Relaxed structures from a DFT study of these cases:
- methylsilane adsorbed on Si(110), with one H on each top Si atom
- the reaction Si-H* + SiH3Me → Si-SiH2Me* + H2 (SiH3Me = methylsilane) on Si(110), with one H on each top Si atom
- the reaction SiH3Me → SiH2Me* + H* (opening one of the surface's Si-Si bonds; SiH3Me = methylsilane) on Si(110), with one H on each top Si atom

They can include metastable forms and reference structures, such as a clean host or a free molecule. Learned potentials proposed many of the starting structures, and made any amorphous part.

A slab (CH30Si61), relaxed in r2SCAN+rVV10 with the first 24 atoms held:
92
Lattice="11.531 0 0 0 10.8715 0 0 0 27.5" pbc="T T F"
H 0 0.874 6
H 3.844 0.874 6
H 7.687 0.874 6
H 1.922 3.203 6
H 5.766 3.203 6
H 9.609 3.203 6
H 0 6.31 6
H 3.844 6.31 6
H 7.687 6.31 6
H 1.922 8.639 6
H 5.766 8.639 6
H 9.609 8.639 6
Si 0 0 7.214
Si 3.844 0 7.214
Si 7.687 0 7.214
Si 1.922 4.077 7.214
Si 5.766 4.077 7.214
Si 9.609 4.077 7.214
Si 0 5.436 7.214
Si 3.844 5.436 7.214
Si 7.687 5.436 7.214
Si 1.922 9.513 7.214
Si 5.766 9.513 7.214
Si 9.609 9.513 7.214
Si 0 1.358 9.129
Si 3.844 1.359 9.129
Si 7.687 1.359 9.129
Si 1.922 2.717 9.128
Si 5.765 2.717 9.127
Si 9.609 2.717 9.129
Si 0 6.796 9.129
Si 3.844 6.796 9.129
Si 7.687 6.796 9.127
Si 1.922 8.154 9.129
Si 5.765 8.154 9.129
Si 9.609 8.154 9.128
Si 3.844 0 11.048
Si 7.686 0 11.049
Si 1.921 4.077 11.045
Si 5.765 4.078 11.043
Si 9.609 4.077 11.048
Si 0 5.437 11.048
Si 3.843 5.436 11.047
Si 7.687 5.436 11.045
Si 1.923 9.512 11.049
Si 5.764 9.511 11.049
Si 9.608 9.513 11.047
Si 0 10.87 11.048
Si 3.845 1.362 12.967
Si 7.686 1.36 12.968
Si 11.53 1.358 12.966
Si 1.92 2.717 12.962
Si 5.766 2.723 12.963
Si 9.608 2.718 12.968
Si -0.001 6.796 12.967
Si 3.843 6.788 12.972
Si 7.688 6.794 12.965
Si 1.923 8.152 12.97
Si 5.764 8.151 12.97
Si 9.608 8.155 12.967
Si 1.915 4.08 14.873
Si 5.771 4.089 14.876
Si 9.608 4.084 14.879
Si 3.84 5.42 14.887
Si 7.692 5.433 14.878
Si 11.529 5.427 14.877
Si 1.922 9.523 14.879
Si 5.765 9.52 14.881
Si 9.608 9.522 14.878
Si -0.001 10.864 14.878
Si 3.845 10.866 14.878
Si 7.685 10.865 14.88
H 0 0.867 16.091
H 3.845 0.869 16.092
H 7.684 0.867 16.094
H 1.899 3.196 16.078
H 5.788 3.187 16.068
H 9.608 3.212 16.093
H 0.003 6.299 16.092
H 3.828 6.3 16.095
H 7.7 6.316 16.083
H 5.763 8.646 16.094
H 9.608 8.648 16.091
H 1.924 8.651 16.094
H 3.894 3.144 17.683
H 5.822 5.545 17.849
C 3.933 3.676 18.635
H 3.128 4.413 18.642
H 6.697 3.507 18.78
Si 5.593 4.497 18.879
H 3.737 2.954 19.43
H 5.662 5.144 20.214

A slab (CH30Si61), relaxed in r2SCAN+rVV10 with the first 24 atoms held:
92
Lattice="11.531 0 0 0 10.8715 0 0 0 27.5" pbc="T T F"
H 0 0.874 6
H 3.844 0.874 6
H 7.687 0.874 6
H 1.922 3.203 6
H 5.766 3.203 6
H 9.609 3.203 6
H 0 6.31 6
H 3.844 6.31 6
H 7.687 6.31 6
H 1.922 8.639 6
H 5.766 8.639 6
H 9.609 8.639 6
Si 0 0 7.214
Si 3.844 0 7.214
Si 7.687 0 7.214
Si 1.922 4.077 7.214
Si 5.766 4.077 7.214
Si 9.609 4.077 7.214
Si 0 5.436 7.214
Si 3.844 5.436 7.214
Si 7.687 5.436 7.214
Si 1.922 9.513 7.214
Si 5.766 9.513 7.214
Si 9.609 9.513 7.214
Si 0 1.36 9.129
Si 3.844 1.359 9.128
Si 7.687 1.36 9.129
Si 1.922 2.718 9.128
Si 5.765 2.718 9.128
Si 9.609 2.718 9.13
Si 0 6.795 9.128
Si 3.843 6.795 9.129
Si 7.687 6.795 9.128
Si 1.921 8.154 9.129
Si 5.766 8.154 9.129
Si 9.609 8.153 9.127
Si 3.844 0.001 11.048
Si 7.688 0.003 11.049
Si 1.921 4.075 11.049
Si 5.765 4.076 11.047
Si 0 5.434 11.045
Si 3.843 5.435 11.048
Si 7.687 5.434 11.046
Si 1.921 9.515 11.047
Si 5.766 9.514 11.048
Si 9.609 9.514 11.043
Si 11.53 0.002 11.05
Si 9.609 4.076 11.05
Si 3.844 1.358 12.969
Si 7.688 1.361 12.97
Si 11.528 1.357 12.975
Si 1.921 2.716 12.97
Si 5.765 2.718 12.968
Si 9.609 2.724 12.978
Si 0 6.795 12.962
Si 3.844 6.795 12.967
Si 7.686 6.793 12.963
Si 1.922 8.153 12.964
Si 5.765 8.155 12.967
Si 9.607 8.152 12.957
Si 1.922 4.087 14.877
Si 5.766 4.087 14.878
Si 9.608 4.097 14.89
Si 0.004 5.435 14.876
Si 3.844 5.428 14.878
Si 7.683 5.436 14.879
Si 1.923 9.517 14.877
Si 5.766 9.518 14.881
Si 9.603 9.514 14.868
Si 3.844 10.861 14.879
Si 7.686 10.862 14.879
Si 11.528 10.854 14.884
H 3.841 0.862 16.093
H 7.693 0.862 16.094
H 11.525 0.852 16.101
H 1.919 3.217 16.093
H 5.766 3.213 16.091
H 9.61 3.22 16.101
H 0.024 6.321 16.08
H 3.842 6.301 16.092
H 7.666 6.322 16.082
H 1.931 8.637 16.087
H 5.769 8.643 16.093
H 9.589 8.623 16.068
H 11.373 8.459 17.737
H 9.662 5.933 17.978
H 8.435 7.952 18.434
C 11.186 8.114 18.755
Si 9.601 7.132 18.855
H 0.509 7.508 19.064
H 11.14 8.989 19.405
H 9.362 6.672 20.247

A slab (CH30Si61), relaxed in r2SCAN+rVV10 with the first 24 atoms held:
92
Lattice="11.531 0 0 0 10.8715 0 0 0 27.5" pbc="T T F"
H 0 0.874 6
H 3.844 0.874 6
H 7.687 0.874 6
H 1.922 3.203 6
H 5.766 3.203 6
H 9.609 3.203 6
H 0 6.31 6
H 3.844 6.31 6
H 7.687 6.31 6
H 1.922 8.639 6
H 5.766 8.639 6
H 9.609 8.639 6
Si 0 0 7.214
Si 3.844 0 7.214
Si 7.687 0 7.214
Si 1.922 4.077 7.214
Si 5.766 4.077 7.214
Si 9.609 4.077 7.214
Si 0 5.436 7.214
Si 3.844 5.436 7.214
Si 7.687 5.436 7.214
Si 1.922 9.513 7.214
Si 5.766 9.513 7.214
Si 9.609 9.513 7.214
Si 0 1.359 9.129
Si 3.844 1.359 9.129
Si 7.687 1.359 9.129
Si 1.922 2.716 9.125
Si 5.766 2.718 9.128
Si 9.609 2.718 9.129
Si -0.001 6.796 9.128
Si 3.844 6.796 9.129
Si 7.687 6.795 9.129
Si 1.922 8.154 9.129
Si 5.766 8.154 9.129
Si 9.609 8.154 9.128
Si 7.687 -0.001 11.049
Si 1.922 4.08 11.038
Si 5.765 4.078 11.046
Si 9.609 4.078 11.048
Si 0 5.438 11.048
Si 3.844 5.437 11.048
Si 7.687 5.437 11.049
Si 5.765 9.511 11.05
Si 9.609 9.512 11.048
Si 0 10.87 11.048
Si 3.844 10.87 11.048
Si 1.922 9.511 11.05
Si 0 1.361 12.964
Si 3.843 1.362 12.965
Si 7.687 1.36 12.967
Si 1.921 2.72 12.951
Si 5.765 2.72 12.965
Si 9.609 2.719 12.968
Si 0 6.794 12.97
Si 3.843 6.788 12.976
Si 7.687 6.795 12.97
Si 1.923 8.153 12.973
Si 5.762 8.152 12.971
Si 9.609 8.154 12.969
Si 1.918 4.08 14.862
Si 5.769 4.08 14.881
Si 9.609 4.084 14.88
Si 0 5.426 14.881
Si 3.843 5.418 14.891
Si 7.687 5.427 14.88
Si 1.922 9.525 14.882
Si 5.763 9.525 14.88
Si 9.609 9.523 14.878
Si 0 10.867 14.876
Si 3.842 10.87 14.879
Si 7.686 10.865 14.879
H 1.904 3.165 16.042
H 3.843 0.877 16.091
H 7.687 0.867 16.092
H 11.527 0.871 16.089
H 5.783 3.194 16.084
H 9.609 3.209 16.093
H 0.007 6.299 16.094
H 3.835 6.298 16.099
H 7.687 6.3 16.093
H 1.922 8.654 16.098
H 5.761 8.653 16.095
H 9.611 8.651 16.092
H 1.757 1.716 17.914
H 3.93 3.863 17.9
H 1.734 4.769 18.275
Si 2.746 3.813 18.798
C 2.057 2.081 18.898
H 2.802 1.392 19.299
H 1.182 2.048 19.55
H 3.169 4.282 20.143

A slab (CH30Si61), relaxed in r2SCAN+rVV10 with the first 24 atoms held:
92
Lattice="11.531 0 0 0 10.8715 0 0 0 27.5" pbc="T T F"
H 0 0.874 6
H 3.844 0.874 6
H 7.687 0.874 6
H 1.922 3.203 6
H 5.766 3.203 6
H 9.609 3.203 6
H 0 6.31 6
H 3.844 6.31 6
H 7.687 6.31 6
H 1.922 8.639 6
H 5.766 8.639 6
H 9.609 8.639 6
Si 0 0 7.214
Si 3.844 0 7.214
Si 7.687 0 7.214
Si 1.922 4.077 7.214
Si 5.766 4.077 7.214
Si 9.609 4.077 7.214
Si 0 5.436 7.214
Si 3.844 5.436 7.214
Si 7.687 5.436 7.214
Si 1.922 9.513 7.214
Si 5.766 9.513 7.214
Si 9.609 9.513 7.214
Si 0 1.359 9.128
Si 3.843 1.36 9.128
Si 7.687 1.36 9.129
Si 1.921 2.717 9.129
Si 5.765 2.719 9.129
Si 9.609 2.719 9.13
Si -0.001 6.795 9.129
Si 3.844 6.795 9.129
Si 7.688 6.795 9.128
Si 1.921 8.154 9.129
Si 5.765 8.154 9.129
Si 9.609 8.153 9.128
Si 3.843 0.001 11.045
Si 7.686 0.001 11.049
Si 11.529 -0.001 11.046
Si 1.92 4.077 11.049
Si 5.765 4.079 11.048
Si 0 5.438 11.049
Si 3.842 5.436 11.048
Si 7.688 5.435 11.048
Si 1.921 9.513 11.048
Si 5.765 9.514 11.048
Si 9.608 9.514 11.047
Si 9.61 4.076 11.051
Si 3.842 1.362 12.962
Si 7.687 1.359 12.97
Si 11.53 1.353 12.968
Si 1.918 2.717 12.969
Si 5.765 2.72 12.968
Si 9.61 2.718 12.973
Si -0.001 6.797 12.969
Si 3.842 6.795 12.968
Si 7.687 6.794 12.967
Si 1.921 8.159 12.97
Si 5.765 8.153 12.967
Si 9.607 8.155 12.966
Si 1.918 4.088 14.879
Si 5.764 4.086 14.879
Si 9.609 4.088 14.883
Si 3.842 5.428 14.878
Si 7.686 5.428 14.879
Si 11.529 5.434 14.883
Si 1.927 9.525 14.885
Si 5.764 9.521 14.876
Si 9.602 9.515 14.88
Si 3.848 10.869 14.872
Si 7.686 10.864 14.881
Si 11.526 10.856 14.88
H 3.862 0.88 16.081
H 7.684 0.866 16.095
H 11.517 0.88 16.078
H 1.917 3.213 16.093
H 5.762 3.213 16.094
H 9.609 3.217 16.099
H 0 6.312 16.093
H 3.841 6.303 16.091
H 7.684 6.304 16.09
H 1.946 8.645 16.092
H 5.756 8.65 16.092
H 9.592 8.631 16.084
H 1.898 0.589 17.724
H 11.488 9.133 17.833
C 1.757 0.164 18.719
H 10.517 0.296 18.673
Si 0.095 10.197 18.861
H 2.568 10.329 18.903
H 1.846 0.977 19.442
H 11.47 9.566 20.199

A slab (CH30Si61), relaxed in r2SCAN+rVV10 with the first 24 atoms held:
92
Lattice="11.531 0 0 0 10.8715 0 0 0 27.5" pbc="T T F"
H 0 0.874 6
H 3.844 0.874 6
H 7.687 0.874 6
H 1.922 3.203 6
H 5.766 3.203 6
H 9.609 3.203 6
H 0 6.31 6
H 3.844 6.31 6
H 7.687 6.31 6
H 1.922 8.639 6
H 5.766 8.639 6
H 9.609 8.639 6
Si 0 0 7.214
Si 3.844 0 7.214
Si 7.687 0 7.214
Si 1.922 4.077 7.214
Si 5.766 4.077 7.214
Si 9.609 4.077 7.214
Si 0 5.436 7.214
Si 3.844 5.436 7.214
Si 7.687 5.436 7.214
Si 1.922 9.513 7.214
Si 5.766 9.513 7.214
Si 9.609 9.513 7.214
Si 0 1.359 9.129
Si 3.844 1.359 9.129
Si 7.687 1.359 9.129
Si 1.922 2.718 9.129
Si 5.766 2.717 9.128
Si 9.609 2.718 9.129
Si 0 6.796 9.128
Si 3.844 6.796 9.127
Si 7.688 6.795 9.129
Si 1.922 8.154 9.129
Si 5.766 8.154 9.129
Si 9.61 8.154 9.129
Si 0.001 0.001 11.05
Si 3.843 0.002 11.05
Si 7.687 0 11.048
Si 1.922 4.077 11.048
Si 5.766 4.077 11.045
Si 9.609 4.076 11.048
Si 0 5.435 11.045
Si 3.844 5.435 11.044
Si 7.688 5.436 11.048
Si 1.923 9.513 11.049
Si 5.765 9.513 11.049
Si 9.61 9.514 11.048
Si 0.002 1.36 12.971
Si 3.843 1.361 12.971
Si 7.687 1.358 12.968
Si 1.922 2.724 12.973
Si 5.766 2.719 12.965
Si 9.609 2.717 12.968
Si 0 6.796 12.962
Si 3.845 6.79 12.964
Si 7.687 6.795 12.968
Si 1.924 8.152 12.968
Si 5.765 8.153 12.969
Si 9.609 8.155 12.966
Si 1.919 4.093 14.887
Si 5.771 4.081 14.878
Si 9.609 4.086 14.878
Si 3.85 5.424 14.876
Si 7.688 5.429 14.879
Si 11.526 5.433 14.874
Si 1.924 9.519 14.879
Si 5.765 9.52 14.881
Si 9.609 9.52 14.878
Si 0.001 10.861 14.88
Si 3.844 10.864 14.881
Si 7.687 10.862 14.879
H 0.003 0.862 16.094
H 3.842 0.867 16.095
H 7.689 0.864 16.092
H 1.909 3.215 16.097
H 5.779 3.197 16.082
H 9.614 3.215 16.093
H 3.865 6.326 16.069
H 7.687 6.301 16.093
H 11.51 6.317 16.079
H 1.924 8.644 16.093
H 5.764 8.646 16.094
H 9.608 8.646 16.09
H 1.933 6.275 17.686
H 3.953 3.97 17.869
H 1.251 5.037 18.744
C 2.03 5.797 18.662
H 4.792 6.062 18.709
Si 3.724 5.041 18.874
H 1.844 6.554 19.425
H 3.861 4.438 20.225

A slab (CH30Si61), relaxed in r2SCAN+rVV10 with the first 24 atoms held:
92
Lattice="11.531 0 0 0 10.8715 0 0 0 27.5" pbc="T T F"
H 0 0.874 6
H 3.844 0.874 6
H 7.687 0.874 6
H 1.922 3.203 6
H 5.766 3.203 6
H 9.609 3.203 6
H 0 6.31 6
H 3.844 6.31 6
H 7.687 6.31 6
H 1.922 8.639 6
H 5.766 8.639 6
H 9.609 8.639 6
Si 0 0 7.214
Si 3.844 0 7.214
Si 7.687 0 7.214
Si 1.922 4.077 7.214
Si 5.766 4.077 7.214
Si 9.609 4.077 7.214
Si 0 5.436 7.214
Si 3.844 5.436 7.214
Si 7.687 5.436 7.214
Si 1.922 9.513 7.214
Si 5.766 9.513 7.214
Si 9.609 9.513 7.214
Si -0.001 1.36 9.128
Si 3.844 1.36 9.128
Si 7.687 1.359 9.129
Si 1.922 2.718 9.128
Si 5.766 2.718 9.129
Si 9.609 2.718 9.129
Si 0 6.795 9.129
Si 3.844 6.795 9.129
Si 7.687 6.794 9.129
Si 1.922 8.153 9.127
Si 5.766 8.154 9.129
Si 9.609 8.154 9.129
Si -0.001 0 11.047
Si 3.844 0 11.046
Si 7.687 0.001 11.049
Si 1.922 4.076 11.048
Si 5.765 4.076 11.049
Si 9.609 4.076 11.049
Si 0 5.436 11.049
Si 3.844 5.436 11.048
Si 7.687 5.435 11.049
Si 1.922 9.515 11.042
Si 5.766 9.513 11.048
Si 9.609 9.513 11.049
Si 0 1.357 12.969
Si 3.844 1.355 12.968
Si 7.687 1.358 12.971
Si 1.923 2.716 12.967
Si 5.764 2.717 12.97
Si 9.609 2.717 12.97
Si 0.001 6.797 12.967
Si 3.843 6.797 12.967
Si 7.687 6.794 12.968
Si 1.922 8.158 12.96
Si 5.766 8.154 12.967
Si 9.609 8.154 12.969
Si 1.922 4.089 14.874
Si 5.763 4.087 14.879
Si 9.61 4.087 14.879
Si 0 5.431 14.878
Si 3.843 5.432 14.879
Si 7.687 5.427 14.879
Si 1.922 9.518 14.875
Si 5.766 9.517 14.881
Si 9.609 9.518 14.882
Si -0.001 10.86 14.88
Si 3.846 10.86 14.88
Si 7.687 10.861 14.882
H 3.856 0.876 16.082
H 7.685 0.863 16.095
H 11.523 0.867 16.09
H 1.922 3.219 16.09
H 5.761 3.214 16.094
H 9.612 3.214 16.093
H 0.003 6.303 16.092
H 3.84 6.304 16.094
H 7.687 6.301 16.092
H 1.918 8.619 16.067
H 5.766 8.64 16.092
H 9.612 8.646 16.096
H 1.92 1.419 17.619
H 3.394 9.667 18.184
H 1.014 9.54 18.522
C 2.114 1.203 18.671
H 3.035 1.716 18.954
Si 2.255 10.235 18.954
H 1.296 1.626 19.257
H 2.478 9.937 20.392

A slab (CH28Si61), relaxed in r2SCAN+rVV10 with the first 24 atoms held:
90
Lattice="11.531 0 0 0 10.8715 0 0 0 27.5" pbc="T T F"
H 0 0.874 6
H 3.844 0.874 6
H 7.687 0.874 6
H 1.922 3.203 6
H 5.766 3.203 6
H 9.609 3.203 6
H 0 6.309 6
H 3.844 6.309 6
H 7.687 6.309 6
H 1.922 8.639 6
H 5.766 8.639 6
H 9.609 8.639 6
Si 0 0 7.214
Si 3.844 0 7.214
Si 7.687 0 7.214
Si 1.922 4.077 7.214
Si 5.766 4.077 7.214
Si 9.609 4.077 7.214
Si 0 5.436 7.214
Si 3.844 5.436 7.214
Si 7.687 5.436 7.214
Si 1.922 9.513 7.214
Si 5.766 9.513 7.214
Si 9.609 9.513 7.214
Si 3.844 1.36 9.127
Si 7.689 1.357 9.127
Si 11.528 1.356 9.13
Si 1.92 2.716 9.127
Si 5.767 2.717 9.129
Si 9.609 2.717 9.128
Si 3.843 6.798 9.126
Si 7.689 6.796 9.128
Si 11.529 6.799 9.123
Si 1.921 8.154 9.127
Si 5.767 8.152 9.126
Si 9.608 8.159 9.142
Si 1.92 4.08 11.041
Si 5.763 4.084 11.043
Si 9.61 4.08 11.045
Si 3.841 5.44 11.043
Si 7.688 5.439 11.048
Si 11.529 5.439 11.037
Si 1.922 9.513 11.046
Si 5.769 9.51 11.043
Si 3.847 10.867 11.041
Si 7.69 10.87 11.046
Si 9.608 9.504 11.083
Si 11.528 10.867 11.05
Si 0.001 1.359 12.963
Si 3.847 1.357 12.955
Si 7.682 1.373 12.95
Si 1.927 2.71 12.951
Si 5.762 2.725 12.959
Si 9.612 2.72 12.963
Si 0.002 6.792 12.958
Si 3.843 6.795 12.966
Si 7.683 6.79 12.975
Si 9.606 8.143 13.024
Si 1.921 8.154 12.966
Si 5.764 8.155 12.965
Si 0.026 5.407 14.847
Si 7.689 0.009 14.851
Si 1.94 4.064 14.861
Si 5.766 4.079 14.88
Si 9.619 4.084 14.877
Si 3.848 5.424 14.874
Si 7.69 5.417 14.88
Si 1.914 9.529 14.872
Si 5.766 9.533 14.866
Si 9.601 9.516 14.95
Si 3.84 10.869 14.867
Si 11.518 10.868 14.876
H 0.073 6.294 16.042
H 0.004 0.871 16.089
H 3.84 0.873 16.079
H 7.67 0.884 16.064
H 1.932 3.195 16.078
H 5.758 3.2 16.089
H 9.626 3.213 16.092
H 3.834 6.293 16.091
H 7.693 6.293 16.093
H 1.923 8.653 16.085
H 5.751 8.658 16.076
Si 9.319 8.877 17.204
H 7.878 8.562 17.402
H 10.102 6.576 17.74
H 11.428 7.738 17.891
H 9.569 10.196 17.857
C 10.362 7.584 18.061
H 10.173 7.658 19.135

A slab (CH28Si61), relaxed in r2SCAN+rVV10 with the first 24 atoms held:
90
Lattice="11.531 0 0 0 10.8715 0 0 0 27.5" pbc="T T F"
H 0 0.874 6
H 3.844 0.874 6
H 7.687 0.874 6
H 1.922 3.203 6
H 5.766 3.203 6
H 9.609 3.203 6
H 0 6.31 6
H 3.844 6.31 6
H 7.687 6.31 6
H 1.922 8.639 6
H 5.766 8.639 6
H 9.609 8.639 6
Si 0 0 7.214
Si 3.844 0 7.214
Si 7.687 0 7.214
Si 1.922 4.077 7.214
Si 5.766 4.077 7.214
Si 9.609 4.077 7.214
Si 0 5.436 7.214
Si 3.844 5.436 7.214
Si 7.687 5.436 7.214
Si 1.922 9.513 7.214
Si 5.766 9.513 7.214
Si 9.609 9.513 7.214
Si 3.844 1.36 9.127
Si 7.69 1.357 9.129
Si 11.529 1.357 9.129
Si 1.921 2.717 9.127
Si 5.767 2.717 9.128
Si 9.609 2.718 9.13
Si 3.843 6.798 9.127
Si 7.689 6.796 9.127
Si 11.53 6.797 9.127
Si 1.92 8.154 9.128
Si 5.768 8.153 9.127
Si 9.609 8.157 9.137
Si 1.921 4.08 11.042
Si 5.763 4.083 11.042
Si 9.61 4.081 11.048
Si -0.001 5.44 11.046
Si 3.842 5.44 11.044
Si 7.688 5.438 11.046
Si 1.92 9.512 11.047
Si 5.77 9.511 11.045
Si 3.846 10.864 11.04
Si 11.527 10.869 11.047
Si 7.691 0 11.05
Si 9.609 9.505 11.072
Si 1.927 2.706 12.95
Si 3.846 1.351 12.955
Si 7.686 1.374 12.959
Si 11.528 1.363 12.96
Si 5.76 2.719 12.955
Si 9.611 2.73 12.973
Si 0.002 6.792 12.971
Si 3.844 6.795 12.967
Si 7.684 6.792 12.97
Si 9.607 8.147 13.008
Si 1.921 8.154 12.968
Si 5.765 8.155 12.966
Si 7.692 0.005 14.86
Si 1.938 4.059 14.86
Si 5.763 4.073 14.87
Si 9.616 4.098 14.892
Si 0.031 5.41 14.869
Si 3.846 5.42 14.872
Si 7.677 5.421 14.876
Si 1.916 9.529 14.873
Si 5.77 9.528 14.872
Si 9.6 9.514 14.931
Si 3.844 10.865 14.872
Si 11.519 10.868 14.866
H 0.005 0.88 16.073
H 3.844 0.872 16.082
H 7.685 0.869 16.083
H 1.938 3.188 16.075
H 5.76 3.197 16.082
H 9.613 3.217 16.1
H 0.104 6.278 16.08
H 3.836 6.285 16.091
H 7.632 6.3 16.084
H 1.913 8.654 16.087
H 5.766 8.652 16.082
H 9.826 7.133 17.144
Si 9.465 8.571 17.095
H 8.043 8.686 17.524
H 0.078 9.466 17.974
C 10.559 9.549 18.26
H 10.292 10.607 18.259
H 10.452 9.17 19.279

A slab (CH30Si61), relaxed in r2SCAN+rVV10 with the first 24 atoms held:
92
Lattice="11.531 0 0 0 10.8715 0 0 0 27.5" pbc="T T F"
H 0 0.874 6
H 3.844 0.874 6
H 7.687 0.874 6
H 1.922 3.203 6
H 5.766 3.203 6
H 9.609 3.203 6
H 0 6.31 6
H 3.844 6.31 6
H 7.687 6.31 6
H 1.922 8.639 6
H 5.766 8.639 6
H 9.609 8.639 6
Si 0 0 7.214
Si 3.844 0 7.214
Si 7.687 0 7.214
Si 1.922 4.077 7.214
Si 5.766 4.077 7.214
Si 9.609 4.077 7.214
Si 0 5.436 7.214
Si 3.844 5.436 7.214
Si 7.687 5.436 7.214
Si 1.922 9.513 7.214
Si 5.766 9.513 7.214
Si 9.609 9.513 7.214
Si 3.841 1.365 9.122
Si 7.698 1.352 9.125
Si 1.914 2.712 9.128
Si 5.78 2.702 9.115
Si 9.614 2.713 9.13
Si 3.839 6.798 9.122
Si 7.684 6.811 9.119
Si 11.528 6.798 9.125
Si 1.915 8.162 9.135
Si 5.759 8.159 9.124
Si 9.612 8.163 9.136
Si 0.004 1.342 9.161
Si 3.834 0.01 11.038
Si 1.907 4.066 11.047
Si 5.787 4.057 11.024
Si 9.585 4.094 11.032
Si 3.86 5.377 10.992
Si 11.518 5.432 11.035
Si 7.682 5.462 11.035
Si 5.759 9.532 11.032
Si 0.003 0.009 11.128
Si 7.69 0.006 11.052
Si 1.928 9.504 11.073
Si 9.616 9.526 11.061
Si 3.919 6.696 12.9
Si 0.018 6.792 12.946
Si 7.707 6.848 12.941
Si 2.017 8.018 12.902
Si 5.761 8.152 12.925
Si 3.816 1.373 12.952
Si 7.674 1.359 12.977
Si 11.475 1.423 13.043
Si 1.897 2.739 12.994
Si 5.756 2.712 12.954
Si 9.561 2.781 12.973
Si 9.651 8.194 12.992
H 0.812 10.035 14.389
Si 7.648 5.507 14.848
Si 2.043 9.312 14.82
Si 5.703 9.498 14.84
Si 3.8 10.845 14.828
Si 1.917 4.118 14.9
Si 5.79 4.076 14.859
Si 9.562 4.185 14.871
Si 3.876 5.408 14.858
Si 11.522 5.459 14.868
Si 9.551 9.542 14.928
Si 7.604 10.836 14.873
Si 10.991 0.509 15.174
H 10.031 1.498 15.746
H 3.943 6.338 16.022
H 3.764 0.807 16.068
H 7.553 0.824 16.095
H 1.911 3.24 16.111
H 5.836 3.211 16.078
H 9.504 3.414 16.143
H 7.605 6.374 16.065
H 11.496 6.359 16.061
H 5.692 8.626 16.057
H 9.524 8.654 16.129
H 0.558 0.482 16.182
Si 1.696 8.563 17.035
H 2.116 7.152 17.219
H 0.238 8.646 17.314
H 3.719 9.614 18.029
H 2.333 10.704 18.124
C 2.645 9.664 18.218
H 2.465 9.342 19.246
